Relaxed structures: P21/m MoTe2(001) on P63mc AlN(0001)A

3 cells of MoTe2(001) on 8 of AlN(0001)A, with [100] along [11-20]; the film is strained by +2.4% and −2.0% in the plane and −0.3% along its normal. The learned potential PET-MAD placed the film on the substrate, for up to three pairs of terminations. DFT then relaxed up to 6 Å on each side of the interface, with the rest of the substrate held and the rest of the film rigid, and the same atoms of each slab alone.

The interface (72 Al, 12 Mo, 72 N and 24 Te atoms), relaxed in r2SCAN+rVV10:
180
Lattice="6.2031 0 0 0 10.7442 0 0 0 48" pbc="T T F"
N 1.55 0.866 7.006
N 3.122 3.594 7.003
N 6.178 3.592 7.006
N 4.652 6.238 7.006
N 0.02 8.966 7.003
N 3.076 8.964 7.006
Al 0.213 1.912 7.539
Al 2.885 1.915 7.538
Al 1.548 4.227 7.538
Al 4.651 4.475 7.453
Al 3.315 7.284 7.539
Al 5.987 7.287 7.538
Al 4.65 9.599 7.538
Al 1.549 9.847 7.453
N 3.123 1.777 9.392
N 6.18 1.777 9.393
N 1.55 4.501 9.392
N 4.652 4.476 9.421
N 0.022 7.149 9.392
N 3.079 7.149 9.393
N 1.55 9.848 9.421
N 4.652 9.873 9.392
Al 1.55 0.866 9.967
Al 4.651 0.894 9.993
Al 3.126 3.595 9.967
Al 6.177 3.595 9.967
Al 4.652 6.238 9.967
Al 1.55 6.266 9.993
Al 0.024 8.967 9.967
Al 3.076 8.967 9.967
N 1.551 0.895 11.864
N 4.652 0.895 11.864
N 0 3.581 11.864
N 3.102 3.581 11.864
N 1.551 6.267 11.864
N 4.652 6.267 11.864
N 0 8.954 11.864
N 3.102 8.954 11.864
Al 0 1.791 12.453
Al 3.102 1.791 12.453
Al 1.551 4.477 12.453
Al 4.652 4.477 12.453
Al 0 7.163 12.453
Al 3.102 7.163 12.453
Al 1.551 9.849 12.453
Al 4.652 9.849 12.453
N 0 1.791 14.35
N 3.102 1.791 14.35
N 1.551 4.477 14.35
N 4.652 4.477 14.35
N 0 7.163 14.35
N 3.102 7.163 14.35
N 1.551 9.849 14.35
N 4.652 9.849 14.35
Al 1.551 0.895 14.939
Al 4.652 0.895 14.939
Al 0 3.581 14.939
Al 3.102 3.581 14.939
Al 1.551 6.267 14.939
Al 4.652 6.267 14.939
Al 0 8.954 14.939
Al 3.102 8.954 14.939
N 1.551 0.895 16.836
N 4.652 0.895 16.836
N 0 3.581 16.836
N 3.102 3.581 16.836
N 1.551 6.267 16.836
N 4.652 6.267 16.836
N 0 8.954 16.836
N 3.102 8.954 16.836
Al 0 1.791 17.425
Al 3.102 1.791 17.425
Al 1.551 4.477 17.425
Al 4.652 4.477 17.425
Al 0 7.163 17.425
Al 3.102 7.163 17.425
Al 1.551 9.849 17.425
Al 4.652 9.849 17.425
N 0 1.791 19.322
N 3.102 1.791 19.322
N 1.551 4.477 19.322
N 4.652 4.477 19.322
N 0 7.163 19.322
N 3.102 7.163 19.322
N 1.551 9.849 19.322
N 4.652 9.849 19.322
Al 1.551 0.895 19.911
Al 4.652 0.895 19.911
Al 0 3.581 19.911
Al 3.102 3.581 19.911
Al 1.551 6.267 19.911
Al 4.652 6.267 19.911
Al 0 8.954 19.911
Al 3.102 8.954 19.911
N 1.551 0.895 21.808
N 4.652 0.895 21.808
N 0 3.581 21.808
N 3.102 3.581 21.808
N 1.551 6.267 21.808
N 4.652 6.267 21.808
N 0 8.954 21.808
N 3.102 8.954 21.808
Al 0 1.791 22.396
Al 3.102 1.791 22.396
Al 1.551 4.477 22.396
Al 4.652 4.477 22.396
Al 0 7.163 22.396
Al 3.102 7.163 22.396
Al 1.551 9.849 22.396
Al 4.652 9.849 22.396
N 3.11 1.786 24.308
N 6.194 1.787 24.31
N 1.547 4.49 24.323
N 4.652 4.477 24.28
N 3.101 7.146 24.313
N 6.197 7.145 24.311
N 4.65 9.813 24.267
N 1.552 9.89 24.297
Al 0.014 8.945 24.828
Al 3.086 8.944 24.838
Al 4.652 0.841 24.861
Al 1.55 0.943 24.921
Al 3.116 3.587 24.855
Al 6.185 3.586 24.865
Al 4.648 6.238 24.935
Al 1.547 6.293 24.94
N 4.65 0.714 26.737
N 3.103 3.59 26.738
N 0.067 8.961 26.696
N 3.033 8.959 26.714
N 6.197 3.589 26.761
N 1.548 1.006 26.915
N 4.646 6.17 26.857
N 1.543 6.309 26.907
Al 1.553 4.47 27.181
Al 1.546 9.91 27.215
Al 4.654 9.657 27.32
Al 3.261 1.829 27.401
Al 6.031 1.825 27.419
Al 4.643 4.336 27.526
Al 3.213 7.245 27.504
Al 6.083 7.252 27.481
N 4.63 2.434 28.684
N 4.668 8.231 28.658
Te 1.613 3.642 29.908
Te 1.618 7.049 29.95
Te 1.364 10.533 30.022
Te 4.727 5.313 30.47
Te 4.738 8.678 30.647
Te 4.607 1.866 30.675
Mo 0.913 1.914 31.787
Mo 0.906 5.334 31.906
Mo 0.919 8.585 31.942
Mo 3.175 10.438 31.937
Mo 3.209 3.784 32.043
Mo 3.203 7.025 32.124
Te 5.714 10.643 33.236
Te 5.647 3.54 33.448
Te 5.615 7.042 33.569
Te 2.661 1.699 33.762
Te 2.566 8.86 34.031
Te 2.501 5.311 34.102
Te 5.432 1.699 37.017
Te 5.432 5.281 37.017
Te 5.432 8.862 37.017
Te 2.292 3.488 37.617
Te 2.292 7.07 37.617
Te 2.292 10.651 37.617
Mo 6.048 3.487 38.963
Mo 6.048 7.068 38.963
Mo 6.048 10.649 38.963
Mo 3.813 1.69 39.167
Mo 3.813 5.272 39.167
Mo 3.813 8.853 39.167
Te 1.356 1.69 40.546
Te 1.356 5.272 40.546
Te 1.356 8.853 40.546
Te 4.428 3.483 41.115
Te 4.428 7.064 41.115
Te 4.428 10.646 41.115

The strained slab of P21/m MoTe2(001) alone (12 Mo and 24 Te atoms), relaxed in r2SCAN+rVV10:
36
Lattice="6.2031 0 0 0 10.7442 0 0 0 24" pbc="T T F"
Te 1.315 3.463 6.452
Te 1.315 7.044 6.452
Te 1.315 10.625 6.452
Te 4.446 1.672 7.048
Te 4.446 5.253 7.048
Te 4.446 8.835 7.048
Mo 0.706 1.672 8.38
Mo 0.706 5.253 8.38
Mo 0.706 8.835 8.38
Mo 2.927 3.461 8.623
Mo 2.927 7.042 8.623
Mo 2.927 10.623 8.623
Te 5.393 3.46 9.934
Te 5.393 7.042 9.934
Te 5.393 10.623 9.934
Te 2.305 1.669 10.555
Te 2.305 5.251 10.555
Te 2.305 8.832 10.555
Te 5.079 1.678 13.396
Te 5.079 5.26 13.396
Te 5.079 8.841 13.396
Te 1.939 3.467 13.996
Te 1.939 7.049 13.996
Te 1.939 10.63 13.996
Mo 5.695 3.466 15.342
Mo 5.695 7.047 15.342
Mo 5.695 10.628 15.342
Mo 3.46 1.669 15.546
Mo 3.46 5.25 15.546
Mo 3.46 8.832 15.546
Te 1.004 1.669 16.925
Te 1.004 5.251 16.925
Te 1.004 8.832 16.925
Te 4.075 3.462 17.494
Te 4.075 7.043 17.494
Te 4.075 10.625 17.494

The interface (72 Al, 12 Mo, 72 N and 24 Te atoms), relaxed in r2SCAN+rVV10:
180
Lattice="6.2031 0 0 0 10.7442 0 0 0 48" pbc="T T F"
N 1.55 0.866 7.009
N 3.122 3.594 7.006
N 6.178 3.592 7.009
N 4.652 6.238 7.009
N 0.02 8.966 7.006
N 3.076 8.964 7.009
Al 0.213 1.912 7.542
Al 2.885 1.915 7.541
Al 1.548 4.227 7.541
Al 4.651 4.475 7.456
Al 3.315 7.284 7.542
Al 5.987 7.287 7.541
Al 4.65 9.599 7.541
Al 1.549 9.847 7.456
N 3.123 1.777 9.395
N 6.18 1.777 9.396
N 1.55 4.501 9.395
N 4.652 4.476 9.424
N 0.022 7.149 9.395
N 3.079 7.149 9.396
N 1.55 9.848 9.424
N 4.652 9.873 9.395
Al 1.55 0.866 9.971
Al 4.651 0.894 9.996
Al 3.126 3.595 9.971
Al 6.177 3.595 9.97
Al 4.652 6.238 9.971
Al 1.55 6.266 9.996
Al 0.024 8.967 9.971
Al 3.076 8.967 9.97
N 1.551 0.895 11.867
N 4.652 0.895 11.867
N 0 3.581 11.867
N 3.102 3.581 11.867
N 1.551 6.267 11.867
N 4.652 6.267 11.867
N 0 8.954 11.867
N 3.102 8.954 11.867
Al 0 1.791 12.456
Al 3.102 1.791 12.456
Al 1.551 4.477 12.456
Al 4.652 4.477 12.456
Al 0 7.163 12.456
Al 3.102 7.163 12.456
Al 1.551 9.849 12.456
Al 4.652 9.849 12.456
N 0 1.791 14.353
N 3.102 1.791 14.353
N 1.551 4.477 14.353
N 4.652 4.477 14.353
N 0 7.163 14.353
N 3.102 7.163 14.353
N 1.551 9.849 14.353
N 4.652 9.849 14.353
Al 1.551 0.895 14.942
Al 4.652 0.895 14.942
Al 0 3.581 14.942
Al 3.102 3.581 14.942
Al 1.551 6.267 14.942
Al 4.652 6.267 14.942
Al 0 8.954 14.942
Al 3.102 8.954 14.942
N 1.551 0.895 16.839
N 4.652 0.895 16.839
N 0 3.581 16.839
N 3.102 3.581 16.839
N 1.551 6.267 16.839
N 4.652 6.267 16.839
N 0 8.954 16.839
N 3.102 8.954 16.839
Al 0 1.791 17.428
Al 3.102 1.791 17.428
Al 1.551 4.477 17.428
Al 4.652 4.477 17.428
Al 0 7.163 17.428
Al 3.102 7.163 17.428
Al 1.551 9.849 17.428
Al 4.652 9.849 17.428
N 0 1.791 19.325
N 3.102 1.791 19.325
N 1.551 4.477 19.325
N 4.652 4.477 19.325
N 0 7.163 19.325
N 3.102 7.163 19.325
N 1.551 9.849 19.325
N 4.652 9.849 19.325
Al 1.551 0.895 19.914
Al 4.652 0.895 19.914
Al 0 3.581 19.914
Al 3.102 3.581 19.914
Al 1.551 6.267 19.914
Al 4.652 6.267 19.914
Al 0 8.954 19.914
Al 3.102 8.954 19.914
N 1.551 0.895 21.811
N 4.652 0.895 21.811
N 0 3.581 21.811
N 3.102 3.581 21.811
N 1.551 6.267 21.811
N 4.652 6.267 21.811
N 0 8.954 21.811
N 3.102 8.954 21.811
Al 0 1.791 22.399
Al 3.102 1.791 22.399
Al 1.551 4.477 22.399
Al 4.652 4.477 22.399
Al 0 7.163 22.399
Al 3.102 7.163 22.399
Al 1.551 9.849 22.399
Al 4.652 9.849 22.399
N 3.11 1.789 24.312
N 6.192 1.787 24.309
N 1.55 4.493 24.326
N 4.651 4.482 24.283
N 3.107 7.147 24.316
N 6.201 7.148 24.316
N 4.654 9.812 24.269
N 1.553 9.888 24.302
Al 0.015 8.945 24.843
Al 3.091 8.943 24.842
Al 4.65 0.838 24.86
Al 1.549 0.941 24.916
Al 3.117 3.59 24.862
Al 6.185 3.588 24.854
Al 4.655 6.243 24.946
Al 1.552 6.299 24.946
N 4.648 0.711 26.734
N 6.195 3.592 26.738
N 0.071 8.965 26.716
N 3.042 8.958 26.716
N 3.102 3.596 26.754
N 1.546 1.006 26.903
N 4.659 6.178 26.872
N 1.554 6.314 26.913
Al 1.542 4.477 27.166
Al 1.558 9.913 27.213
Al 4.657 9.656 27.345
Al 3.259 1.827 27.397
Al 6.039 1.827 27.385
Al 4.656 4.341 27.525
Al 3.224 7.252 27.513
Al 6.093 7.259 27.524
N 4.658 2.433 28.656
N 4.67 8.245 28.693
Te 1.493 3.606 29.895
Te 1.553 7.046 29.966
Te 1.773 10.539 30.028
Te 4.615 5.243 30.47
Te 4.595 1.873 30.605
Te 4.711 8.698 30.715
Mo 2.192 1.934 31.833
Mo 6.146 0.115 31.914
Mo 2.228 5.265 31.906
Mo 2.225 8.619 31.928
Mo 6.122 3.534 32.069
Mo 6.131 6.783 32.077
Te 3.621 10.706 33.244
Te 3.697 3.478 33.497
Te 3.717 6.973 33.514
Te 0.413 8.874 33.827
Te 0.591 1.703 33.971
Te 0.62 5.204 34.093
Te 3.307 1.663 36.99
Te 3.307 5.244 36.99
Te 3.307 8.826 36.99
Te 0.233 3.46 37.594
Te 0.233 7.041 37.594
Te 0.233 10.623 37.594
Mo 2.688 3.458 38.933
Mo 2.688 7.039 38.933
Mo 2.688 10.62 38.933
Mo 4.921 1.669 39.146
Mo 4.921 5.25 39.146
Mo 4.921 8.832 39.146
Te 1.174 1.668 40.516
Te 1.174 5.249 40.516
Te 1.174 8.831 40.516
Te 4.301 3.458 41.093
Te 4.301 7.039 41.093
Te 4.301 10.62 41.093

The strained slab of P21/m MoTe2(001) alone (12 Mo and 24 Te atoms), relaxed in r2SCAN+rVV10:
36
Lattice="6.2031 0 0 0 10.7442 0 0 0 24" pbc="T T F"
Te 1.382 3.458 6.302
Te 1.382 7.04 6.303
Te 1.382 10.622 6.302
Te 4.443 1.668 6.886
Te 4.443 5.249 6.886
Te 4.444 8.831 6.891
Mo 1.986 1.67 8.237
Mo 1.986 5.248 8.237
Mo 1.985 8.831 8.236
Mo 5.964 3.457 8.463
Mo 5.964 7.035 8.463
Mo 5.964 10.625 8.463
Te 3.505 3.458 9.8
Te 3.504 7.039 9.798
Te 3.504 10.621 9.798
Te 0.365 1.668 10.404
Te 0.365 5.248 10.403
Te 0.362 8.83 10.399
Te 3.18 1.663 13.391
Te 3.18 5.244 13.391
Te 3.18 8.825 13.391
Te 0.105 3.459 13.995
Te 0.105 7.041 13.995
Te 0.105 10.622 13.995
Mo 2.56 3.457 15.334
Mo 2.56 7.039 15.334
Mo 2.56 10.62 15.334
Mo 4.793 1.669 15.547
Mo 4.793 5.25 15.547
Mo 4.793 8.832 15.547
Te 1.047 1.668 16.917
Te 1.047 5.249 16.917
Te 1.047 8.83 16.917
Te 4.174 3.457 17.494
Te 4.174 7.039 17.494
Te 4.174 10.62 17.494

The interface (72 Al, 12 Mo, 72 N and 24 Te atoms), relaxed in r2SCAN+rVV10:
180
Lattice="6.2031 0 0 0 10.7442 0 0 0 48" pbc="T T F"
Al 4.652 2.684 6.596
Al 1.55 8.056 6.596
N 4.652 1.018 7.437
N 3.21 3.516 7.439
N 6.093 3.517 7.44
N 1.55 6.39 7.437
N 0.108 8.888 7.439
N 2.991 8.889 7.44
N 1.548 0.893 7.682
N 4.65 6.265 7.682
Al 1.549 4.474 7.839
Al 4.651 9.846 7.839
Al 0.085 1.739 8.198
Al 3.015 1.738 8.197
Al 4.651 4.575 8.197
Al 3.187 7.111 8.198
Al 6.117 7.11 8.197
Al 1.55 9.947 8.197
N 1.549 4.475 9.855
N 4.651 9.847 9.855
N 3.11 1.794 10.061
N 6.194 1.795 10.061
N 4.651 4.465 10.061
N 0.009 7.166 10.061
N 3.092 7.167 10.061
N 1.55 9.837 10.061
Al 1.55 0.893 10.614
Al 4.651 0.88 10.597
Al 0.01 3.589 10.597
Al 3.088 3.586 10.595
Al 1.55 6.252 10.597
Al 4.652 6.265 10.614
Al 3.112 8.961 10.597
Al 6.19 8.958 10.595
N 1.551 0.895 12.491
N 4.652 0.895 12.491
N 0 3.581 12.491
N 3.102 3.581 12.491
N 1.551 6.267 12.491
N 4.652 6.267 12.491
N 0 8.954 12.491
N 3.102 8.954 12.491
Al 0 1.791 13.079
Al 3.102 1.791 13.079
Al 1.551 4.477 13.079
Al 4.652 4.477 13.079
Al 0 7.163 13.079
Al 3.102 7.163 13.079
Al 1.551 9.849 13.079
Al 4.652 9.849 13.079
N 0 1.791 14.977
N 3.102 1.791 14.977
N 1.551 4.477 14.977
N 4.652 4.477 14.977
N 0 7.163 14.977
N 3.102 7.163 14.977
N 1.551 9.849 14.977
N 4.652 9.849 14.977
Al 1.551 0.895 15.565
Al 4.652 0.895 15.565
Al 0 3.581 15.565
Al 3.102 3.581 15.565
Al 1.551 6.267 15.565
Al 4.652 6.267 15.565
Al 0 8.954 15.565
Al 3.102 8.954 15.565
N 1.551 0.895 17.463
N 4.652 0.895 17.463
N 0 3.581 17.463
N 3.102 3.581 17.463
N 1.551 6.267 17.463
N 4.652 6.267 17.463
N 0 8.954 17.463
N 3.102 8.954 17.463
Al 0 1.791 18.051
Al 3.102 1.791 18.051
Al 1.551 4.477 18.051
Al 4.652 4.477 18.051
Al 0 7.163 18.051
Al 3.102 7.163 18.051
Al 1.551 9.849 18.051
Al 4.652 9.849 18.051
N 0 1.791 19.949
N 3.102 1.791 19.949
N 1.551 4.477 19.949
N 4.652 4.477 19.949
N 0 7.163 19.949
N 3.102 7.163 19.949
N 1.551 9.849 19.949
N 4.652 9.849 19.949
Al 1.551 0.895 20.537
Al 4.652 0.895 20.537
Al 0 3.581 20.537
Al 3.102 3.581 20.537
Al 1.551 6.267 20.537
Al 4.652 6.267 20.537
Al 0 8.954 20.537
Al 3.102 8.954 20.537
N 1.551 0.895 22.435
N 4.652 0.895 22.435
N 0 3.581 22.435
N 3.102 3.581 22.435
N 1.551 6.267 22.435
N 4.652 6.267 22.435
N 0 8.954 22.435
N 3.102 8.954 22.435
Al 3.103 1.794 23.031
Al 6.199 1.789 23.034
Al 1.552 4.477 23.026
Al 4.653 4.473 23.034
Al 0.003 7.167 23.038
Al 3.097 7.164 23.034
Al 1.555 9.845 23.034
Al 4.652 9.848 23.03
N 3.089 1.802 24.925
N 6.199 1.773 24.934
N 1.549 4.478 24.897
N 4.659 4.482 24.934
N 3.094 7.153 24.931
N 6.195 7.177 24.941
N 1.572 9.848 24.93
N 4.651 9.847 24.904
Al 1.555 0.889 25.459
Al 4.627 0.866 25.544
Al 0.033 3.582 25.538
Al 3.077 3.607 25.55
Al 4.646 6.272 25.459
Al 1.538 6.235 25.555
Al 3.139 8.951 25.566
Al 6.191 8.995 25.552
N 1.554 0.892 27.435
N 4.594 0.957 27.4
N 6.164 3.507 27.389
N 3.163 3.589 27.41
N 1.508 6.316 27.413
N 4.646 6.269 27.429
N 3.076 8.876 27.432
N 0.089 8.972 27.409
Al 6.157 1.756 27.734
Al 4.69 4.452 27.742
Al 0 7.216 27.734
Al 3.09 1.848 27.776
Al 3.05 7.123 27.792
Al 1.613 9.827 27.794
Te 5.686 0.933 30.531
Te 5.615 4.522 30.525
Te 5.62 8.034 30.517
Te 2.543 9.881 31.042
Te 2.604 2.669 31.056
Te 2.622 6.312 31.055
Mo 5.049 2.736 32.437
Mo 5.031 9.846 32.397
Mo 5.043 6.279 32.467
Mo 1.087 4.5 32.623
Mo 1.058 8.07 32.643
Mo 1.056 0.92 32.675
Te 3.53 0.91 33.983
Te 3.515 4.491 34.013
Te 3.514 8.088 33.998
Te 0.462 2.727 34.59
Te 0.488 6.277 34.59
Te 0.422 9.86 34.577
Te 3.307 2.703 37.555
Te 3.307 6.285 37.555
Te 3.307 9.866 37.555
Te 0.167 0.911 38.154
Te 0.167 4.492 38.154
Te 0.167 8.074 38.154
Mo 3.923 0.909 39.501
Mo 3.923 4.491 39.501
Mo 3.923 8.072 39.501
Mo 1.687 2.694 39.705
Mo 1.687 6.276 39.705
Mo 1.687 9.857 39.705
Te 5.434 2.695 41.084
Te 5.434 6.276 41.084
Te 5.434 9.857 41.084
Te 2.303 0.906 41.652
Te 2.303 4.487 41.652
Te 2.303 8.069 41.652
